Crystal record: ZrTa3O6 (R-3)

This crystal was modelled from ZrNb3O6 (R-3; itself a constructed crystal) by replacing Nb by Ta.

VASP relaxed the cell in HSE06, with PBE PAW potentials (O, Zr_sv, Ta_pv), a 520 eV cutoff, Gaussian smearing of 0.1 eV, 25% exact exchange screened at 0.2 1/Å, and energies, forces and stresses corrected to twice the k-points along each axis by r2SCAN's change. A copy was also relaxed with r2SCAN (VASP) and the machine-learned potential MACE-MPA-0.

Computing times, on virtual CPUs of a shared Intel Xeon server
Method | k-points | One run
HSE06 (VASP) | 2×2×2 | 6.6 min on 16 CPUs
r2SCAN (VASP) | 5×5×5 | 3.8 min on 8 CPUs
G0W0@PBEsol (VASP) | 2×2×2 | 66 min on 16 CPUs
evGW0@r2SCAN (VASP) | 2×2×2 | 20 min on 16 CPUs
MACE-MPA-0 | n/a | under 1 s on 1 CPU
One run is the wall time to compute the 20-atom cell from scratch, at fixed geometry with those k-points, plus any analysis of its bands, orbitals and charges, which differs between methods. Semilocal runs correct the energies, forces and stresses of HSE06 (VASP) for a coarse k-mesh, and a single run's time leaves them out.

The HSE06 k-mesh is coarse, which can put its gap about 0.1 eV off.

{"space_group": "R-3 (No. 148, hexagonal axes)", "abc_angstrom": [8.15, 8.15, 14.535], "angles": [90, 90, 120], "sites": [["O", "18f", 0.4621, 0.1495, 0.0059], ["O", "18f", 0.0898, 0.253, 0.1634], ["Zr", "6c", 0, 0, 0.2229], ["Ta", "18f", 0.0217, 0.2079, 0.4229]]}

Property | Method and value
Band gap (eV) | HSE06 gives 2.01, r2SCAN gives 1.30
Formation energy (eV/atom) | HSE06 gives −2.802, r2SCAN gives −2.898
Volume per atom (Å³) | HSE06 gives 13.94, r2SCAN gives 14.05, MACE-MPA-0 gives 14.41
Bulk modulus (GPa) | MACE-MPA-0 gives 126
Harmonic-mean electron mass (m_e) | r2SCAN gives 2.614
Harmonic-mean hole mass (m_e) | r2SCAN gives 2.59

In HSE06 the gap is indirect; the valence edge is mainly Ta d; the conduction edge is mainly Ta d and Zr d. The self-consistent evGW0@r2SCAN in the program VASP gives a band gap of 2.23 eV.

At 0 K, MACE-MPA-0 finds no imaginary vibration at the zone centre.